Relaxed point defects in Mn3InN (Pm-3m)

Each is one defect in a periodic cell, named by the atoms that it adds and removes. Nearby atoms may have rearranged, and its site needn't be the most stable one. Unless it was free, the lattice is the bulk crystal's, which may come from another functional.

One N vacancy (In12Mn36N11), relaxed in PBEsol:
59
Lattice="3.8895 -3.7102 7.6894 -3.7102 3.8895 7.6894 -7.6894 -3.8895 3.7102" pbc="T T T"
In -7.67 -3.87 3.73
Mn -5.736 -1.936 3.831
Mn -1.893 -1.899 3.805
In -3.807 -0.006 3.807
Mn -5.737 -3.766 5.661
Mn -1.897 -3.795 5.703
Mn -7.568 -1.936 5.663
Mn -3.876 -1.908 5.691
N -1.883 -1.873 5.727
Mn -5.707 -0.078 5.693
Mn -1.846 0.047 5.749
Mn 0.035 -1.849 5.752
N 1.963 -1.835 5.764
In -7.638 -3.839 7.548
Mn -5.709 -1.909 7.524
In -3.807 -3.794 7.591
In 0.042 -3.758 7.643
Mn -1.847 -1.85 7.644
In -7.593 -0.007 7.594
In -3.774 0.025 7.625
Mn 1.981 -1.816 7.69
Mn -1.819 1.977 7.692
Mn -3.802 -5.702 9.491
N -1.882 -5.681 9.529
Mn -5.697 -3.797 9.506
Mn -1.858 -3.758 9.538
N -9.52 -1.921 9.476
Mn -7.594 -1.899 9.507
N -5.673 -1.874 9.516
Mn 1.981 -3.712 9.586
Mn -3.752 -1.853 9.553
N -1.829 -1.829 9.57
Mn 0.1 -1.817 9.582
N 2.017 -1.793 9.607
Mn -5.651 0.045 9.553
Mn -1.82 0.103 9.577
N -5.634 1.966 9.568
Mn -3.709 1.976 9.58
N -1.793 2.018 9.606
In -7.597 -3.797 11.401
Mn -5.65 -1.849 11.436
In -3.747 -3.761 11.452
Mn -1.809 -1.803 11.493
Mn 2.027 -1.767 11.529
In -7.562 0.052 11.451
In -3.706 0.092 11.496
In 0.131 0.132 11.528
Mn -1.766 2.027 11.531
Mn -5.658 -3.76 13.341
Mn -7.559 -1.859 13.341
N -5.633 -1.833 13.367
Mn -3.706 -1.807 13.393
N -1.782 -1.793 13.418
Mn 0.133 -1.752 13.444
Mn -1.755 0.121 13.447
Mn -5.615 -1.816 15.298
Mn -1.756 -1.753 15.332
Mn -5.614 -3.71 17.181
Mn -3.67 -1.767 17.227
